Relaxed structures from a DFT study of these cases:
- (cyclopentadienyl)tris(dimethylamido)hafnium adsorbed on a full inhibitor layer of pyridine (bound by pyridine → pyridine*; 2.5 per nm²) on bare Ru(0001)
- the reaction HfCp(NMe2)3 → C11H22HfN3* + H* (by C-H scission; HfCp(NMe2)3 = (cyclopentadienyl)tris(dimethylamido)hafnium) at a full inhibitor layer of pyridine (bound by pyridine → pyridine*; 2.5 per nm²) on bare Ru(0001)
- the reaction HfCp(NMe2)3 → Hf(C5H5)(NMe2)2* + NMe2* (HfCp(NMe2)3 = (cyclopentadienyl)tris(dimethylamido)hafnium) at a full inhibitor layer of pyridine (bound by pyridine → pyridine*; 2.5 per nm²) on bare Ru(0001)
- (cyclopentadienyl)tris(dimethylamido)hafnium adsorbed on a full inhibitor layer of pyridine (bound by pyridine → pyridine*; 2.5 per nm²), less one molecule per cell, on bare Ru(0001)
- the reaction HfCp(NMe2)3 → C11H22HfN3* + H* (by C-H scission; HfCp(NMe2)3 = (cyclopentadienyl)tris(dimethylamido)hafnium) at a full inhibitor layer of pyridine (bound by pyridine → pyridine*; 2.5 per nm²), less one molecule per cell, on bare Ru(0001)

They can include metastable forms and reference structures, such as a clean host or a free molecule. Learned potentials proposed many of the starting structures, and made any amorphous part.

A slab (C31H43HfN7Ru100), relaxed in r2SCAN+rVV10 with the first 50 atoms held:
182
Lattice="13.485 0 0 -6.7425 11.6784 0 0 0 30" pbc="T T F"
Ru 0 1.557 6
Ru 2.697 1.557 6
Ru 5.394 1.557 6
Ru 8.091 1.557 6
Ru 10.788 1.557 6
Ru -1.349 3.893 6
Ru 1.348 3.893 6
Ru 4.045 3.893 6
Ru 6.742 3.893 6
Ru 9.439 3.893 6
Ru -2.697 6.229 6
Ru 0 6.229 6
Ru 2.697 6.229 6
Ru 5.394 6.229 6
Ru 8.091 6.229 6
Ru -4.046 8.564 6
Ru -1.349 8.564 6
Ru 1.348 8.564 6
Ru 4.045 8.564 6
Ru 6.742 8.564 6
Ru -5.394 10.9 6
Ru -2.697 10.9 6
Ru 0 10.9 6
Ru 2.697 10.9 6
Ru 5.394 10.9 6
Ru 1.348 0.779 8.126
Ru 4.045 0.779 8.126
Ru 6.742 0.779 8.126
Ru 9.439 0.779 8.126
Ru 12.136 0.779 8.126
Ru 0 3.114 8.126
Ru 2.697 3.114 8.126
Ru 5.394 3.114 8.126
Ru 8.091 3.114 8.126
Ru 10.788 3.114 8.126
Ru -1.349 5.45 8.126
Ru 1.348 5.45 8.126
Ru 4.045 5.45 8.126
Ru 6.742 5.45 8.126
Ru 9.439 5.45 8.126
Ru -2.697 7.786 8.126
Ru 0 7.786 8.126
Ru 2.697 7.786 8.126
Ru 5.394 7.786 8.126
Ru 8.091 7.786 8.126
Ru -4.046 10.121 8.126
Ru -1.349 10.121 8.126
Ru 1.348 10.121 8.126
Ru 4.045 10.121 8.126
Ru 6.742 10.121 8.126
Ru 0.007 1.561 10.239
Ru 2.701 1.557 10.234
Ru 8.083 1.555 10.243
Ru 10.795 1.553 10.235
Ru -1.338 3.894 10.232
Ru 6.754 3.896 10.245
Ru 9.443 3.895 10.249
Ru -2.699 6.235 10.233
Ru -0.004 6.218 10.241
Ru 5.394 6.232 10.234
Ru 1.353 8.577 10.25
Ru 4.047 8.557 10.237
Ru 6.731 8.562 10.244
Ru 2.682 10.894 10.236
Ru 5.397 1.542 10.251
Ru 1.344 3.889 10.256
Ru 4.039 3.891 10.254
Ru 2.694 6.206 10.259
Ru 8.085 6.238 10.255
Ru -4.04 8.567 10.267
Ru -1.357 8.563 10.252
Ru -5.383 10.887 10.256
Ru -2.687 10.899 10.263
Ru 0.001 10.894 10.261
Ru 5.406 10.896 10.266
Ru 1.335 0.771 12.271
Ru 9.441 0.783 12.259
Ru 12.174 0.781 12.29
Ru 4.028 0.853 12.343
Ru 5.446 3.137 12.262
Ru 8.087 3.145 12.268
Ru 10.771 3.093 12.296
Ru 1.349 5.408 12.296
Ru 4.039 5.432 12.284
Ru 6.737 5.442 12.278
Ru 9.399 5.433 12.275
Ru 2.65 7.721 12.324
Ru -0.01 7.779 12.272
Ru -1.313 10.093 12.286
Ru 4.073 10.172 12.34
Ru 6.762 10.165 12.283
Ru 6.784 0.757 12.377
Ru 0.027 3.098 12.399
Ru 2.746 3.077 12.365
Ru -1.323 5.458 12.361
Ru -2.697 7.77 12.398
Ru 5.359 7.779 12.364
Ru 8.076 7.758 12.392
Ru 1.38 10.074 12.376
Ru -4.049 10.163 12.401
N 3.603 2.084 14.104
H 5.642 2.894 14.164
C -1.171 2.538 14.321
C -2.43 4.642 14.28
C 11.02 3.195 14.374
C 8.887 7.369 14.448
C 3.562 7.468 14.411
N 4.772 8.146 14.407
C 2.14 9.537 14.428
C 4.648 9.541 14.416
N 6.92 0.734 14.51
H 10.139 5.177 14.527
C -1.187 5.351 14.529
N -3.21 7.603 14.479
C 2.277 8.077 14.469
C 7.915 8.399 14.513
C -2.813 8.906 14.463
C -5.112 9.772 14.477
C -3.712 10.023 14.537
C 3.415 10.247 14.484
H 12.357 1.47 14.574
H 8.424 2.138 14.552
C 0.021 3.315 14.578
C 4.674 2.854 14.735
H 3.653 6.411 14.662
H -1.774 9.063 14.739
H 5.548 10.062 14.733
H -1.337 11.046 14.682
H 1.918 1.006 14.781
H 8.592 6.379 14.787
H -5.784 10.553 14.821
H 10.22 2.725 14.935
H 4.375 3.882 14.941
H -1.296 6.365 14.902
H 1.451 7.485 14.857
H 6.923 8.168 14.884
H -3.344 10.947 14.947
H 3.427 11.261 14.875
H 0.857 2.783 14.997
H 1.327 9.959 15.022
N -0.089 4.637 15.06
C 7.792 1.516 15.182
C 2.769 1.569 15.181
C -0.64 11.643 15.255
H 5.007 2.38 15.671
H 3.353 0.912 15.842
H 2.391 2.378 15.821
H 2.478 5.418 16.124
H -0.353 8.815 16.247
H -1.571 7.564 16.544
C 7.876 1.553 16.563
C -0.624 11.63 16.639
H 3.533 4.108 16.657
H 11.39 2.815 16.805
H 8.601 2.21 17.03
C 2.883 4.911 17.011
H -3.032 5.331 16.999
C -0.694 8.058 16.97
Hf 0.07 5.109 17.148
H 1.924 8.555 17.223
H -1.321 10.99 17.165
C 7.024 0.758 17.32
N 0.367 7.126 17.272
H 3.514 5.634 17.546
C -1.851 3.525 17.578
C -2.341 4.853 17.68
N 1.816 4.378 17.845
C 1.467 7.823 17.906
H -1.021 8.604 17.873
H 2.243 7.131 18.229
H 7.062 0.767 18.402
H 2.943 2.746 18.551
C -0.952 3.311 18.64
H -0.397 2.402 18.818
C -1.75 5.449 18.821
H 1.121 8.377 18.793
C 2.36 3.6 18.928
H -1.912 6.459 19.163
C -0.88 4.501 19.406
H 3.041 4.202 19.547
H 1.572 3.215 19.572
H -0.262 4.665 20.276

A slab (C20H20N4Ru100), relaxed in r2SCAN+rVV10 with the first 50 atoms held:
144
Lattice="13.485 0 0 -6.7425 11.6784 0 0 0 22.5" pbc="T T F"
Ru 0 1.557 6
Ru 2.697 1.557 6
Ru 5.394 1.557 6
Ru 8.091 1.557 6
Ru 10.788 1.557 6
Ru -1.349 3.893 6
Ru 1.348 3.893 6
Ru 4.045 3.893 6
Ru 6.742 3.893 6
Ru 9.439 3.893 6
Ru -2.697 6.229 6
Ru 0 6.229 6
Ru 2.697 6.229 6
Ru 5.394 6.229 6
Ru 8.091 6.229 6
Ru -4.046 8.564 6
Ru -1.349 8.564 6
Ru 1.348 8.564 6
Ru 4.045 8.564 6
Ru 6.742 8.564 6
Ru -5.394 10.9 6
Ru -2.697 10.9 6
Ru 0 10.9 6
Ru 2.697 10.9 6
Ru 5.394 10.9 6
Ru 1.348 0.779 8.126
Ru 4.045 0.779 8.126
Ru 6.742 0.779 8.126
Ru 9.439 0.779 8.126
Ru 12.136 0.779 8.126
Ru 0 3.114 8.126
Ru 2.697 3.114 8.126
Ru 5.394 3.114 8.126
Ru 8.091 3.114 8.126
Ru 10.788 3.114 8.126
Ru -1.349 5.45 8.126
Ru 1.348 5.45 8.126
Ru 4.045 5.45 8.126
Ru 6.742 5.45 8.126
Ru 9.439 5.45 8.126
Ru -2.697 7.786 8.126
Ru 0 7.786 8.126
Ru 2.697 7.786 8.126
Ru 5.394 7.786 8.126
Ru 8.091 7.786 8.126
Ru -4.046 10.121 8.126
Ru -1.349 10.121 8.126
Ru 1.348 10.121 8.126
Ru 4.045 10.121 8.126
Ru 6.742 10.121 8.126
Ru -0.002 1.55 10.237
Ru 2.702 1.552 10.236
Ru 10.793 1.566 10.239
Ru -1.358 3.883 10.242
Ru 1.355 3.891 10.234
Ru -2.713 6.227 10.236
Ru 0.009 6.223 10.22
Ru 2.701 6.211 10.242
Ru 5.392 6.231 10.246
Ru -4.047 8.568 10.242
Ru -1.356 8.572 10.247
Ru 4.053 8.559 10.237
Ru 2.682 10.895 10.241
Ru 5.399 1.553 10.257
Ru 8.084 1.558 10.253
Ru 4.055 3.888 10.273
Ru 6.741 3.886 10.253
Ru 9.449 3.886 10.261
Ru 8.08 6.225 10.258
Ru 1.35 8.581 10.252
Ru 6.737 8.559 10.25
Ru -5.386 10.883 10.259
Ru -2.69 10.896 10.252
Ru 0.005 10.899 10.264
Ru 5.4 10.89 10.262
Ru 1.366 0.775 12.269
Ru 4.022 0.826 12.282
Ru 9.463 0.814 12.268
Ru 12.164 0.767 12.274
Ru 0.013 3.05 12.328
Ru 2.735 3.094 12.293
Ru 5.404 3.122 12.303
Ru 8.098 3.147 12.292
Ru 1.328 5.409 12.336
Ru 4.045 5.403 12.297
Ru 6.713 5.414 12.298
Ru 9.397 5.429 12.286
Ru -1.384 5.458 12.319
Ru 2.645 7.726 12.312
Ru -2.694 7.774 12.316
Ru -0.008 7.788 12.261
Ru -1.317 10.101 12.298
Ru 6.754 10.179 12.295
Ru 6.758 0.786 12.384
Ru 10.805 3.084 12.409
Ru 5.367 7.78 12.359
Ru 8.073 7.755 12.364
Ru 1.382 10.084 12.372
Ru -4.037 10.178 12.416
Ru 4.069 10.162 12.354
C -1.784 3.503 14.443
C 0.719 3.705 14.408
N 0.728 5.095 14.361
C -0.539 5.683 14.387
C 3.608 7.395 14.396
C 9.215 7.362 14.396
N -2.962 7.849 14.398
N 4.809 8.089 14.399
C -2.814 9.219 14.396
C 2.174 9.452 14.435
C 4.666 9.48 14.432
N 6.816 0.842 14.533
C -0.452 2.901 14.484
C -1.759 4.96 14.467
C 2.321 7.998 14.469
C 8.06 8.182 14.507
C -5.222 9.613 14.465
C 3.432 10.172 14.513
H 8.79 1.452 14.607
H 3.692 6.336 14.649
H -1.796 9.561 14.613
C -3.898 10.134 14.57
H 4.834 0.319 14.677
H 1.681 3.262 14.667
H 9.122 6.311 14.668
H -0.561 6.732 14.68
H 1.514 7.381 14.847
H 5.553 10.01 14.757
H 7.458 10.267 14.781
H -0.345 1.889 14.863
H -2.609 5.491 14.868
H 7.134 7.784 14.905
H 3.439 11.183 14.902
H 10.932 3.021 15.049
H 1.321 9.875 14.969
H -3.731 11.117 14.99
C 7.935 1.157 15.216
C 5.725 0.532 15.259
C 5.718 0.494 16.641
C 8.007 1.142 16.598
H 8.94 1.405 17.079
H 4.803 0.229 17.157
C 6.882 0.799 17.335
H 6.909 0.777 18.417

A slab (C26H38HfN6Ru100), relaxed in r2SCAN+rVV10 with the first 50 atoms held:
171
Lattice="13.485 0 0 -6.7425 11.6784 0 0 0 27.5" pbc="T T F"
Ru 0 1.557 6
Ru 2.697 1.557 6
Ru 5.394 1.557 6
Ru 8.091 1.557 6
Ru 10.788 1.557 6
Ru -1.349 3.893 6
Ru 1.348 3.893 6
Ru 4.045 3.893 6
Ru 6.742 3.893 6
Ru 9.439 3.893 6
Ru -2.697 6.229 6
Ru 0 6.229 6
Ru 2.697 6.229 6
Ru 5.394 6.229 6
Ru 8.091 6.229 6
Ru -4.046 8.564 6
Ru -1.349 8.564 6
Ru 1.348 8.564 6
Ru 4.045 8.564 6
Ru 6.742 8.564 6
Ru -5.394 10.9 6
Ru -2.697 10.9 6
Ru 0 10.9 6
Ru 2.697 10.9 6
Ru 5.394 10.9 6
Ru 1.348 0.779 8.126
Ru 4.045 0.779 8.126
Ru 6.742 0.779 8.126
Ru 9.439 0.779 8.126
Ru 12.136 0.779 8.126
Ru 0 3.114 8.126
Ru 2.697 3.114 8.126
Ru 5.394 3.114 8.126
Ru 8.091 3.114 8.126
Ru 10.788 3.114 8.126
Ru -1.349 5.45 8.126
Ru 1.348 5.45 8.126
Ru 4.045 5.45 8.126
Ru 6.742 5.45 8.126
Ru 9.439 5.45 8.126
Ru -2.697 7.786 8.126
Ru 0 7.786 8.126
Ru 2.697 7.786 8.126
Ru 5.394 7.786 8.126
Ru 8.091 7.786 8.126
Ru -4.046 10.121 8.126
Ru -1.349 10.121 8.126
Ru 1.348 10.121 8.126
Ru 4.045 10.121 8.126
Ru 6.742 10.121 8.126
Ru -0.005 1.547 10.236
Ru 2.702 1.557 10.223
Ru 5.396 1.56 10.234
Ru 8.095 1.562 10.238
Ru 10.788 1.566 10.224
Ru -1.353 3.88 10.244
Ru 1.352 3.896 10.241
Ru -2.709 6.231 10.244
Ru 0.011 6.227 10.221
Ru 5.396 6.224 10.248
Ru -4.045 8.575 10.248
Ru -1.353 8.569 10.241
Ru 4.046 8.564 10.241
Ru 6.746 8.565 10.243
Ru -2.694 10.895 10.249
Ru 4.046 3.894 10.254
Ru 6.744 3.879 10.253
Ru 9.455 3.883 10.257
Ru 2.694 6.227 10.263
Ru 8.077 6.23 10.256
Ru 1.352 8.574 10.253
Ru -5.393 10.884 10.254
Ru 0 10.903 10.267
Ru 2.696 10.889 10.259
Ru 5.393 10.888 10.271
Ru 6.744 0.747 12.274
Ru 1.364 0.784 12.263
Ru 4.027 0.81 12.275
Ru 9.455 0.798 12.276
Ru 12.145 0.776 12.275
Ru 0.022 3.047 12.335
Ru 2.709 3.079 12.28
Ru 4.004 5.422 12.279
Ru 6.726 5.432 12.313
Ru 9.44 5.447 12.258
Ru -1.384 5.465 12.313
Ru -2.683 7.783 12.307
Ru -0.004 7.787 12.265
Ru 5.396 7.776 12.325
Ru -1.307 10.127 12.307
Ru 1.323 10.153 12.33
Ru 6.756 10.172 12.288
Ru 5.387 3.104 12.412
Ru 8.115 3.115 12.418
Ru 10.835 3.091 12.395
Ru 1.318 5.409 12.351
Ru 2.642 7.757 12.368
Ru 8.108 7.785 12.379
Ru 4.048 10.15 12.368
Ru -4.063 10.19 12.426
C 6.044 2.569 14.449
C -1.871 3.531 14.447
C 0.642 3.671 14.431
C 5.538 3.947 14.419
C 7.92 4.042 14.442
N 0.696 5.063 14.382
C -0.556 5.682 14.392
C 3.819 7.213 14.36
C -4.248 7.5 14.403
N -2.907 7.899 14.395
N 5.026 7.899 14.409
C -2.673 9.253 14.376
C 2.48 9.259 14.421
C 4.931 9.285 14.429
C 7.531 2.633 14.484
C -0.551 2.901 14.493
C 6.696 4.891 14.451
C -1.799 4.993 14.455
C 2.54 7.83 14.517
C 8.143 8.397 14.507
C -5.044 9.822 14.488
C 3.708 10.005 14.519
H 3.895 6.151 14.606
H -1.63 9.542 14.564
C -3.685 10.242 14.563
H 1.584 3.198 14.707
H 9.088 6.474 14.717
H -0.553 6.735 14.678
H 1.547 9.759 14.698
H 5.842 9.79 14.726
H 5.483 1.729 14.838
H 4.561 4.211 14.801
H 8.872 4.382 14.832
H -2.63 5.563 14.845
H -5.796 10.524 14.831
H 8.151 1.847 14.9
H -0.473 1.883 14.863
H 1.717 7.242 14.906
H 7.206 8.05 14.928
H 3.701 11.007 14.932
H -3.412 11.222 14.934
H 6.627 5.859 14.95
H 10.848 3.078 15.081
H 6.884 0.423 15.877
Hf 6.638 3.691 16.649
H 3.072 4.727 16.605
H 3.762 3.105 16.824
H 7.933 6.423 16.841
C 6.619 0.457 16.935
H 9.635 5.964 17.016
H -1.069 11.584 17.058
C 3.709 4.109 17.261
N 6.507 1.812 17.427
N 5.035 4.673 17.431
H 4.422 6.7 17.416
C 8.636 5.867 17.469
H 0.645 11.574 17.487
N 8.24 4.481 17.614
H 10.202 3.777 17.968
C 4.978 5.984 18.041
H 3.187 4.017 18.224
H 5.982 6.383 18.196
C 9.2 3.753 18.422
H 8.673 6.377 18.443
H 8.9 2.71 18.529
C 6.154 1.809 18.841
H 5.194 1.302 19.016
H 4.479 5.948 19.02
H 6.067 2.828 19.227
H 6.917 1.29 19.439
H 9.289 4.192 19.427

A slab (C26H38HfN6Ru100), relaxed in r2SCAN+rVV10 with the first 50 atoms held:
171
Lattice="13.485 0 0 -6.7425 11.6784 0 0 0 27.5" pbc="T T F"
Ru 0 1.557 6
Ru 2.697 1.557 6
Ru 5.394 1.557 6
Ru 8.091 1.557 6
Ru 10.788 1.557 6
Ru -1.349 3.893 6
Ru 1.348 3.893 6
Ru 4.045 3.893 6
Ru 6.742 3.893 6
Ru 9.439 3.893 6
Ru -2.697 6.229 6
Ru 0 6.229 6
Ru 2.697 6.229 6
Ru 5.394 6.229 6
Ru 8.091 6.229 6
Ru -4.046 8.564 6
Ru -1.349 8.564 6
Ru 1.348 8.564 6
Ru 4.045 8.564 6
Ru 6.742 8.564 6
Ru -5.394 10.9 6
Ru -2.697 10.9 6
Ru 0 10.9 6
Ru 2.697 10.9 6
Ru 5.394 10.9 6
Ru 1.348 0.779 8.126
Ru 4.045 0.779 8.126
Ru 6.742 0.779 8.126
Ru 9.439 0.779 8.126
Ru 12.136 0.779 8.126
Ru 0 3.114 8.126
Ru 2.697 3.114 8.126
Ru 5.394 3.114 8.126
Ru 8.091 3.114 8.126
Ru 10.788 3.114 8.126
Ru -1.349 5.45 8.126
Ru 1.348 5.45 8.126
Ru 4.045 5.45 8.126
Ru 6.742 5.45 8.126
Ru 9.439 5.45 8.126
Ru -2.697 7.786 8.126
Ru 0 7.786 8.126
Ru 2.697 7.786 8.126
Ru 5.394 7.786 8.126
Ru 8.091 7.786 8.126
Ru -4.046 10.121 8.126
Ru -1.349 10.121 8.126
Ru 1.348 10.121 8.126
Ru 4.045 10.121 8.126
Ru 6.742 10.121 8.126
Ru -0.004 1.546 10.236
Ru 2.702 1.557 10.224
Ru 5.396 1.561 10.237
Ru 8.095 1.563 10.237
Ru 10.787 1.566 10.225
Ru -1.353 3.88 10.244
Ru 1.353 3.895 10.241
Ru -2.708 6.232 10.245
Ru 0.011 6.226 10.221
Ru 5.394 6.225 10.245
Ru -4.044 8.574 10.25
Ru -1.353 8.568 10.242
Ru 4.047 8.565 10.24
Ru 6.745 8.565 10.243
Ru -2.693 10.896 10.249
Ru 4.046 3.893 10.255
Ru 6.743 3.878 10.254
Ru 9.455 3.883 10.255
Ru 2.693 6.226 10.262
Ru 8.078 6.23 10.253
Ru 1.352 8.574 10.253
Ru -5.394 10.883 10.253
Ru 0.001 10.902 10.265
Ru 2.697 10.888 10.258
Ru 5.393 10.887 10.273
Ru 6.746 0.745 12.272
Ru 1.364 0.783 12.262
Ru 4.028 0.81 12.277
Ru 9.455 0.8 12.275
Ru 12.146 0.776 12.275
Ru 0.023 3.046 12.333
Ru 2.709 3.078 12.282
Ru 4.004 5.421 12.278
Ru 6.729 5.433 12.307
Ru 9.439 5.448 12.257
Ru -1.383 5.465 12.313
Ru -2.683 7.782 12.311
Ru -0.003 7.786 12.265
Ru 5.394 7.775 12.326
Ru -1.305 10.126 12.304
Ru 1.326 10.154 12.333
Ru 6.756 10.171 12.288
Ru 5.383 3.102 12.425
Ru 8.114 3.118 12.418
Ru 10.834 3.09 12.392
Ru 1.319 5.41 12.352
Ru 2.645 7.755 12.361
Ru 8.11 7.781 12.38
Ru -4.062 10.189 12.422
Ru 4.048 10.151 12.368
C -1.871 3.527 14.443
C 0.642 3.668 14.428
C 5.561 3.98 14.431
C 7.944 4.016 14.442
C 6.738 4.899 14.429
N 0.694 5.061 14.381
C -0.559 5.679 14.394
C 3.802 7.234 14.371
C -4.266 7.499 14.414
N -2.92 7.885 14.401
N 5.016 7.908 14.411
C -2.673 9.236 14.381
C 2.481 9.296 14.414
C 4.933 9.295 14.433
C 6.029 2.592 14.468
C 7.513 2.619 14.478
C -0.55 2.898 14.493
C -1.8 4.989 14.456
C 2.529 7.864 14.511
C 8.135 8.411 14.502
C -5.039 9.832 14.479
C 3.718 10.027 14.522
H 3.863 6.174 14.62
H -1.628 9.515 14.569
C -3.675 10.237 14.557
H 1.584 3.194 14.698
H -0.557 6.731 14.681
H 1.554 9.805 14.694
H 5.848 9.794 14.727
H 4.591 4.279 14.801
H 8.903 4.341 14.83
H -2.634 5.558 14.846
H 9.058 6.48 14.752
H -5.785 10.542 14.822
H 5.472 1.758 14.881
H 8.104 1.799 14.857
H -0.472 1.879 14.859
H 6.7 5.864 14.933
H 1.698 7.287 14.899
H 7.194 8.076 14.92
H 3.721 11.033 14.927
H -3.392 11.215 14.928
H 10.846 3.069 15.07
H 3.858 2.628 16.247
H 2.936 4.101 16.601
Hf 6.715 3.736 16.674
H 8.627 0.502 16.758
H 9.293 2.147 16.779
C 3.653 3.376 17.018
H 6.612 6.728 16.957
H 8.334 7.132 17.065
C 8.651 1.448 17.325
N 7.324 1.993 17.524
N 4.87 4.024 17.474
C 7.527 6.551 17.532
N 7.848 5.137 17.604
H 6.381 0.111 17.743
H 3.146 2.862 17.847
H 9.924 5.41 17.915
H 3.88 5.757 18.185
C 6.492 1.07 18.272
H 9.144 1.238 18.285
H 5.499 1.493 18.428
C 9.054 4.921 18.379
H 9.269 3.857 18.474
C 4.563 4.969 18.535
H 7.363 6.967 18.537
H 5.472 5.441 18.909
H 6.926 0.849 19.257
H 4.073 4.465 19.38
H 8.952 5.334 19.393

A slab (C26H38HfN6Ru100), relaxed in r2SCAN+rVV10 with the first 50 atoms held:
171
Lattice="13.485 0 0 -6.7425 11.6784 0 0 0 27.5" pbc="T T F"
Ru 0 1.557 6
Ru 2.697 1.557 6
Ru 5.394 1.557 6
Ru 8.091 1.557 6
Ru 10.788 1.557 6
Ru -1.349 3.893 6
Ru 1.348 3.893 6
Ru 4.045 3.893 6
Ru 6.742 3.893 6
Ru 9.439 3.893 6
Ru -2.697 6.229 6
Ru 0 6.229 6
Ru 2.697 6.229 6
Ru 5.394 6.229 6
Ru 8.091 6.229 6
Ru -4.046 8.564 6
Ru -1.349 8.564 6
Ru 1.348 8.564 6
Ru 4.045 8.564 6
Ru 6.742 8.564 6
Ru -5.394 10.9 6
Ru -2.697 10.9 6
Ru 0 10.9 6
Ru 2.697 10.9 6
Ru 5.394 10.9 6
Ru 1.348 0.779 8.126
Ru 4.045 0.779 8.126
Ru 6.742 0.779 8.126
Ru 9.439 0.779 8.126
Ru 12.136 0.779 8.126
Ru 0 3.114 8.126
Ru 2.697 3.114 8.126
Ru 5.394 3.114 8.126
Ru 8.091 3.114 8.126
Ru 10.788 3.114 8.126
Ru -1.349 5.45 8.126
Ru 1.348 5.45 8.126
Ru 4.045 5.45 8.126
Ru 6.742 5.45 8.126
Ru 9.439 5.45 8.126
Ru -2.697 7.786 8.126
Ru 0 7.786 8.126
Ru 2.697 7.786 8.126
Ru 5.394 7.786 8.126
Ru 8.091 7.786 8.126
Ru -4.046 10.121 8.126
Ru -1.349 10.121 8.126
Ru 1.348 10.121 8.126
Ru 4.045 10.121 8.126
Ru 6.742 10.121 8.126
Ru -0.005 1.546 10.234
Ru 2.701 1.555 10.232
Ru 5.387 1.557 10.249
Ru 10.793 1.561 10.225
Ru -1.354 3.881 10.237
Ru 1.353 3.899 10.241
Ru -2.715 6.227 10.237
Ru 0.012 6.224 10.222
Ru 2.694 6.224 10.248
Ru -4.046 8.572 10.244
Ru -1.352 8.566 10.238
Ru 1.35 8.57 10.244
Ru 4.047 8.564 10.235
Ru 6.746 8.564 10.241
Ru -2.692 10.893 10.246
Ru 8.091 1.561 10.253
Ru 4.047 3.886 10.265
Ru 6.732 3.881 10.26
Ru 9.452 3.885 10.263
Ru 5.398 6.22 10.26
Ru 8.075 6.226 10.271
Ru -5.392 10.884 10.254
Ru 0.001 10.895 10.252
Ru 2.697 10.887 10.255
Ru 5.392 10.888 10.271
Ru 6.758 0.727 12.278
Ru 1.35 0.773 12.263
Ru 4.05 0.799 12.302
Ru 9.447 0.789 12.273
Ru 12.152 0.772 12.277
Ru 0.018 3.046 12.319
Ru 2.718 3.101 12.304
Ru 8.109 3.107 12.331
Ru 4.007 5.435 12.284
Ru 6.731 5.427 12.347
Ru -1.388 5.463 12.311
Ru 9.434 5.452 12.27
Ru -2.682 7.782 12.303
Ru -0.003 7.787 12.26
Ru 5.393 7.78 12.315
Ru -1.303 10.123 12.302
Ru 1.325 10.15 12.329
Ru 6.756 10.171 12.288
Ru 10.823 3.094 12.368
Ru 1.32 5.407 12.358
Ru 2.638 7.747 12.353
Ru 8.102 7.787 12.365
Ru 4.047 10.148 12.369
Ru -4.062 10.188 12.413
Ru 5.431 3.095 12.451
H 4.06 2.334 13.421
C 6.586 3.696 14.074
C 3.777 7.233 14.323
C -2.671 9.272 14.35
C -1.922 3.467 14.43
C 0.578 3.617 14.408
N 0.62 5.01 14.355
C -0.631 5.628 14.397
C -4.195 7.478 14.39
N -2.87 7.911 14.383
N 4.987 7.914 14.39
C 2.442 9.276 14.408
C 4.895 9.297 14.437
C -0.608 2.841 14.473
C -1.866 4.925 14.454
H 3.843 6.165 14.543
C 2.498 7.845 14.494
C 8.169 8.342 14.501
H -1.634 9.587 14.538
C -5.055 9.772 14.487
C 3.673 10.017 14.521
H 7.996 1.982 14.591
C -3.709 10.232 14.55
C 7.764 3.038 14.664
H 1.516 3.15 14.688
H 5.727 5.707 14.719
H 9.161 6.438 14.668
H -0.628 6.673 14.702
H 1.512 9.773 14.694
H 5.806 9.797 14.742
H -0.523 1.822 14.839
C 6.537 4.993 14.751
H -2.714 5.467 14.848
H -5.823 10.457 14.831
H 1.676 7.259 14.887
H 7.241 7.965 14.918
H 3.662 11.02 14.933
H -3.458 11.216 14.924
H 10.783 2.989 15.018
H 5.976 0.665 15.106
H 3.047 4.41 15.189
H 2.847 1.687 15.393
C 8.354 3.909 15.638
C 7.6 5.079 15.701
H 0.702 11.553 15.697
C 6.46 0.266 16.009
C 3.353 4.285 16.239
H 9.205 3.666 16.259
H -0.887 11.085 16.341
C 3.224 1.883 16.413
H 7.762 5.907 16.375
N 4.07 3.05 16.467
H 3.975 5.147 16.511
Hf 6.086 3.174 16.574
H 3.779 1.002 16.74
H 2.441 4.343 16.852
N 6.574 1.267 17.045
H 2.348 1.998 17.069
H 8.148 0.309 18.084
C 7.143 0.724 18.258
H 8.383 4.366 18.315
N 6.292 4.087 18.383
H -0.22 11.586 18.658
H 4.255 3.968 18.891
H 7.217 1.499 19.021
C 7.529 4.576 18.959
H 7.494 5.662 19.136
C 5.195 4.329 19.306
H 5.092 5.402 19.529
H 7.726 4.099 19.93
H 5.365 3.817 20.264
